Relaxed structures from a DFT study of the etch step (*O)2SiF(OH) + HF(g) + NH3(g) → (*O)SiF2(OH) + *OH + NH3(g) (HF breaking the Si-O back bond, with NH3 as the proton's relay) on α-quartz SiO2(0001) with 9.7 geminal silanols per nm²

They can include metastable forms and reference structures, such as a clean host or a free molecule. Learned potentials proposed many of the starting structures, and made any amorphous part.

A slab (F2H28O83Si35), relaxed in r2SCAN+rVV10 with the first 56 atoms held:
148
Lattice="12.8783 0 0 -6.4392 11.153 0 0 0 27.5" pbc="T T F"
O 4.898 0.035 6
H 0.004 0.703 6.009
O 0.299 1.628 6
H 8.283 2.296 6.009
O 8.578 3.221 6
H 3.683 3.89 6.009
O 3.978 4.815 6
H -0.916 5.483 6.009
O -0.621 6.408 6
H 7.363 7.076 6.009
O 7.658 8.001 6
H 2.764 8.669 6.009
O 3.058 9.595 6
H -1.836 10.263 6.009
H 6.634 0.006 6.192
H 2.035 1.599 6.192
H 10.314 3.192 6.192
H 5.714 4.786 6.192
H 1.115 6.379 6.192
H -3.484 7.972 6.192
H 4.794 9.565 6.192
O 7.541 0.274 6.441
O 2.942 1.867 6.441
O -1.658 3.46 6.441
O 6.621 5.053 6.441
O 2.022 6.647 6.441
O -2.578 8.24 6.441
O 5.701 9.833 6.441
Si 4.106 0.968 7.098
Si -0.493 2.562 7.098
Si 7.786 4.155 7.098
Si 3.187 5.748 7.098
Si -1.413 7.341 7.098
Si 6.866 8.935 7.098
Si 2.267 10.528 7.098
O 9.677 0.513 7.697
O 5.077 2.107 7.697
O 0.478 3.7 7.697
O 8.757 5.293 7.697
O 4.157 6.887 7.697
O -0.442 8.48 7.697
O -5.042 10.073 7.697
O -0.869 1.538 8.291
O 7.41 3.131 8.291
O 2.81 4.724 8.291
O -1.789 6.317 8.291
O 6.49 7.911 8.291
O 1.891 9.504 8.291
O -2.709 11.097 8.291
Si 10.744 0.739 8.89
Si 6.144 2.333 8.89
Si 1.545 3.926 8.89
Si -3.054 5.519 8.89
Si 5.225 7.113 8.89
Si 0.625 8.706 8.89
Si -3.974 10.299 8.89
O 6.616 0.914 9.492
O 2.037 2.524 9.515
O 10.297 4.1 9.484
O 5.706 5.697 9.482
O 1.084 7.287 9.499
O -3.494 8.886 9.49
O 4.785 10.465 9.463
O 10.064 1.569 10.094
O 5.477 3.169 10.098
O 0.859 4.767 10.092
O 9.149 6.371 10.096
O 4.494 7.929 10.068
O -0.048 9.542 10.097
O -4.649 11.146 10.085
Si 1.778 1.475 10.71
Si 10.027 3.065 10.695
Si 5.446 4.665 10.698
Si 0.835 6.256 10.719
Si -3.745 7.865 10.719
Si 4.439 9.426 10.651
Si -0.103 11.033 10.703
O 2.971 9.679 11.264
O 4.874 0.07 11.359
O 0.321 1.642 11.403
O 8.583 3.279 11.376
O 3.995 4.858 11.378
O 7.706 8.137 11.429
O -0.585 6.47 11.457
O -1.692 3.289 11.799
O 6.595 4.92 11.802
O 2 6.484 11.817
O -2.583 8.095 11.813
O 5.529 9.606 11.816
O 7.448 0.121 11.855
O 2.887 1.666 11.872
Si 2.337 10.581 12.447
Si 4.183 0.955 12.52
Si -0.409 2.615 12.484
Si 7.883 4.232 12.484
Si 3.29 5.796 12.49
Si 6.876 9.033 12.485
Si -1.33 7.407 12.552
H 0.795 0.016 12.774
O 9.864 0.508 12.949
O -5.153 10.353 12.937
O 0.668 3.7 12.983
O 8.964 5.31 12.995
O 4.352 6.89 13.002
O 5.246 2.044 13.052
O -0.298 8.519 13.113
O 1.976 9.684 13.739
O 3.773 0.047 13.787
O -0.829 1.718 13.761
O 7.408 3.387 13.771
O 2.839 4.943 13.789
O 6.504 8.17 13.792
O -1.822 6.591 13.851
Si 10.783 0.826 14.252
Si 6.201 2.455 14.299
Si 1.583 4.053 14.275
Si -2.986 5.559 14.316
Si 5.28 7.242 14.289
Si 0.741 8.821 14.319
F -3.722 8.951 14.633
O -2.083 4.286 14.791
Si -3.536 10.486 14.924
O 5.093 10.714 14.92
O 7.014 1.248 15.004
O 2.311 2.784 14.976
O 6.024 5.984 14.973
O 1.452 7.532 14.983
H 10.37 3.478 15.137
H 4.676 9.858 15.149
H 6.668 0.359 15.225
H -0.305 4.746 15.229
H 5.613 5.125 15.188
H 1.028 6.668 15.163
H -5.728 10.987 15.234
H 8.924 1.572 15.269
O 9.889 1.715 15.285
H 1.844 1.983 15.271
H 4.327 3.151 15.309
O 5.28 3.338 15.323
O 0.654 4.939 15.284
H 3.405 7.902 15.318
O 4.354 8.117 15.317
H 8.03 6.2 15.375
O 0.038 9.803 15.42
O 1.605 0.127 15.476
O 8.978 6.078 15.531
H -0.821 9.617 15.816
F -2.546 10.479 16.178

A slab (F2H28O83Si35), relaxed in r2SCAN+rVV10 with the first 56 atoms held:
148
Lattice="12.8783 0 0 -6.4392 11.153 0 0 0 27.5" pbc="T T F"
O 4.898 0.035 6
H 0.004 0.703 6.009
O 0.299 1.628 6
H 8.283 2.296 6.009
O 8.578 3.221 6
H 3.683 3.89 6.009
O 3.978 4.815 6
H -0.916 5.483 6.009
O -0.621 6.408 6
H 7.363 7.076 6.009
O 7.658 8.001 6
H 2.764 8.669 6.009
O 3.058 9.595 6
H -1.836 10.263 6.009
H 6.634 0.006 6.192
H 2.035 1.599 6.192
H 10.314 3.192 6.192
H 5.714 4.786 6.192
H 1.115 6.379 6.192
H -3.484 7.972 6.192
H 4.794 9.565 6.192
O 7.541 0.274 6.441
O 2.942 1.867 6.441
O -1.658 3.46 6.441
O 6.621 5.053 6.441
O 2.022 6.647 6.441
O -2.578 8.24 6.441
O 5.701 9.833 6.441
Si 4.106 0.968 7.098
Si -0.493 2.562 7.098
Si 7.786 4.155 7.098
Si 3.187 5.748 7.098
Si -1.413 7.341 7.098
Si 6.866 8.935 7.098
Si 2.267 10.528 7.098
O 9.677 0.513 7.697
O 5.077 2.107 7.697
O 0.478 3.7 7.697
O 8.757 5.293 7.697
O 4.157 6.887 7.697
O -0.442 8.48 7.697
O -5.042 10.073 7.697
O -0.869 1.538 8.291
O 7.41 3.131 8.291
O 2.81 4.724 8.291
O -1.789 6.317 8.291
O 6.49 7.911 8.291
O 1.891 9.504 8.291
O -2.709 11.097 8.291
Si 10.744 0.739 8.89
Si 6.144 2.333 8.89
Si 1.545 3.926 8.89
Si -3.054 5.519 8.89
Si 5.225 7.113 8.89
Si 0.625 8.706 8.89
Si -3.974 10.299 8.89
O 6.616 0.912 9.49
O 2.046 2.524 9.516
O 10.298 4.107 9.5
O 5.703 5.696 9.484
O 1.099 7.292 9.498
O -3.48 8.888 9.481
O 4.798 10.471 9.468
O 10.053 1.571 10.086
O 5.474 3.166 10.097
O 0.867 4.77 10.094
O 9.136 6.384 10.091
O 4.492 7.931 10.065
O -0.068 9.537 10.09
O -4.656 11.141 10.084
Si 4.438 9.428 10.649
Si 1.744 1.47 10.709
Si 10 3.061 10.695
Si 5.428 4.661 10.692
Si 0.85 6.259 10.714
Si -3.737 7.881 10.718
Si -0.135 11.029 10.69
O 2.954 9.699 11.223
O 4.836 0.09 11.327
O 0.263 1.705 11.314
O 8.534 3.271 11.337
O 3.974 4.843 11.364
O -0.569 6.471 11.447
O 7.742 8.221 11.454
O -1.764 3.277 11.847
O 6.565 4.919 11.812
O 2.007 6.49 11.822
O -2.557 8.086 11.796
O 5.497 9.582 11.842
O 7.396 0.095 11.865
O 2.836 1.658 11.895
Si 2.315 10.581 12.415
Si 4.161 0.97 12.502
Si -0.449 2.588 12.462
Si 7.856 4.214 12.463
Si 3.284 5.774 12.49
Si -1.315 7.401 12.542
Si 6.875 9.08 12.517
O 9.799 0.552 12.906
O 5.221 2.08 13.009
O 0.603 3.686 12.995
O 8.949 5.28 12.974
O 4.365 6.835 13.023
O -5.208 10.42 12.984
O -0.29 8.503 13.13
H -5.789 11.03 13.462
O -0.841 1.657 13.731
O 2.007 9.654 13.702
O 3.841 0.066 13.8
O 7.401 3.374 13.762
O 2.808 4.903 13.772
O -1.792 6.534 13.818
O 6.504 8.165 13.798
Si 10.729 0.813 14.214
Si 6.179 2.447 14.266
Si 1.539 4.039 14.264
Si -3.01 5.578 14.278
Si 5.299 7.219 14.294
Si 0.785 8.794 14.305
O -3.468 8.867 14.567
O -2.214 4.316 14.909
O 4.948 10.666 14.872
O 6.977 1.23 14.967
O 2.26 2.765 14.975
O 6.085 5.967 14.968
O 1.487 7.493 14.957
Si -3.323 10.395 14.956
H 10.253 3.453 15.13
H 1.045 6.639 15.145
H -3.731 8.092 15.1
H 4.532 9.819 15.113
H 6.647 0.336 15.19
H 8.897 1.592 15.232
O 9.859 1.753 15.234
H 5.665 5.112 15.184
H 4.324 3.163 15.3
O 5.278 3.337 15.307
H -0.327 4.757 15.251
O 0.633 4.931 15.291
H 7.97 6.194 15.302
H 3.404 7.804 15.319
O 4.349 8.035 15.346
H 1.753 2.038 15.351
O 8.932 6.356 15.37
O 0.123 9.776 15.433
F -4.621 11.148 15.48
H -0.694 9.558 15.894
F -2.375 10.503 16.24

A slab (F2H28O83Si35), relaxed in r2SCAN+rVV10 with the first 56 atoms held:
148
Lattice="12.8783 0 0 -6.4392 11.153 0 0 0 27.5" pbc="T T F"
O 4.898 0.035 6
H 0.004 0.703 6.009
O 0.299 1.628 6
H 8.283 2.296 6.009
O 8.578 3.221 6
H 3.683 3.89 6.009
O 3.978 4.815 6
H -0.916 5.483 6.009
O -0.621 6.408 6
H 7.363 7.076 6.009
O 7.658 8.001 6
H 2.764 8.669 6.009
O 3.058 9.595 6
H -1.836 10.263 6.009
H 6.634 0.006 6.192
H 2.035 1.599 6.192
H 10.314 3.192 6.192
H 5.714 4.786 6.192
H 1.115 6.379 6.192
H -3.484 7.972 6.192
H 4.794 9.565 6.192
O 7.541 0.274 6.441
O 2.942 1.867 6.441
O -1.658 3.46 6.441
O 6.621 5.053 6.441
O 2.022 6.647 6.441
O -2.578 8.24 6.441
O 5.701 9.833 6.441
Si 4.106 0.968 7.098
Si -0.493 2.562 7.098
Si 7.786 4.155 7.098
Si 3.187 5.748 7.098
Si -1.413 7.341 7.098
Si 6.866 8.935 7.098
Si 2.267 10.528 7.098
O 9.677 0.513 7.697
O 5.077 2.107 7.697
O 0.478 3.7 7.697
O 8.757 5.293 7.697
O 4.157 6.887 7.697
O -0.442 8.48 7.697
O -5.042 10.073 7.697
O -0.869 1.538 8.291
O 7.41 3.131 8.291
O 2.81 4.724 8.291
O -1.789 6.317 8.291
O 6.49 7.911 8.291
O 1.891 9.504 8.291
O -2.709 11.097 8.291
Si 10.744 0.739 8.89
Si 6.144 2.333 8.89
Si 1.545 3.926 8.89
Si -3.054 5.519 8.89
Si 5.225 7.113 8.89
Si 0.625 8.706 8.89
Si -3.974 10.299 8.89
O 6.629 0.91 9.471
O 2.04 2.525 9.526
O 10.298 4.106 9.494
O 5.702 5.698 9.494
O 1.119 7.295 9.489
O -3.48 8.889 9.486
O 4.783 10.47 9.477
O 10.05 1.577 10.084
O 5.477 3.162 10.102
O 0.854 4.769 10.083
O 9.144 6.379 10.095
O 4.486 7.933 10.063
O -0.064 9.538 10.091
O -4.661 11.14 10.083
Si 1.737 1.466 10.716
Si 10 3.067 10.695
Si 5.421 4.659 10.698
Si 0.839 6.259 10.695
Si -3.76 7.877 10.714
Si 4.425 9.426 10.658
Si -0.121 11.037 10.679
O 4.847 0.114 11.299
O 0.259 1.697 11.329
O 8.542 3.296 11.346
O 2.948 9.689 11.256
O 3.958 4.84 11.354
O -0.607 6.495 11.368
O 7.693 8.183 11.411
O -1.762 3.288 11.843
O 6.546 4.907 11.833
O 1.971 6.464 11.832
O -2.612 8.096 11.834
O 5.49 9.587 11.845
O 7.407 0.121 11.85
O 2.831 1.645 11.902
Si 2.313 10.604 12.429
Si 4.154 0.943 12.497
Si -0.449 2.597 12.466
Si 7.844 4.21 12.484
Si 3.261 5.757 12.488
Si -1.311 7.417 12.493
Si 6.856 9.04 12.501
O 9.814 0.565 12.907
O 0.596 3.712 12.981
O 8.907 5.297 13.021
O 4.336 6.827 13.016
O -0.261 8.509 13.048
O -5.147 10.303 13.003
O 5.18 2.048 13.075
O 1.969 9.72 13.739
H -5.606 10.832 13.668
O -2.619 11.09 13.715
O -0.854 1.714 13.76
O 7.394 3.332 13.759
O 2.81 4.876 13.773
O -1.754 6.54 13.776
O 6.485 8.13 13.784
Si 10.728 0.848 14.225
Si 6.177 2.42 14.299
Si 1.522 4.041 14.263
Si -3.032 5.688 14.282
Si 5.263 7.209 14.293
Si 0.763 8.795 14.275
O 1.514 7.49 14.87
O 4.949 10.704 14.895
O 6.976 1.184 14.973
O 2.197 2.744 14.985
O -2.334 4.444 15.046
O 6.049 5.974 14.987
H 1.068 6.654 15.116
H 4.531 9.852 15.112
O 9.842 1.793 15.227
H 10.156 3.553 15.166
H 5.652 5.113 15.216
O 8.982 6.688 15.25
Si -3.067 10.699 15.19
H 6.585 0.346 15.278
H 8.888 1.593 15.25
H -0.334 4.796 15.269
O 0.629 4.944 15.293
H 8.022 6.53 15.267
H 3.37 7.841 15.28
O 4.319 8.059 15.32
H 1.638 2.102 15.433
H 4.38 3.116 15.438
O 5.319 3.333 15.354
H -3.317 8.372 15.418
O -0.012 9.653 15.429
F -4.56 11.134 15.509
O -2.777 9.176 15.58
H -0.866 9.294 15.723
F 4.247 0.419 16.18
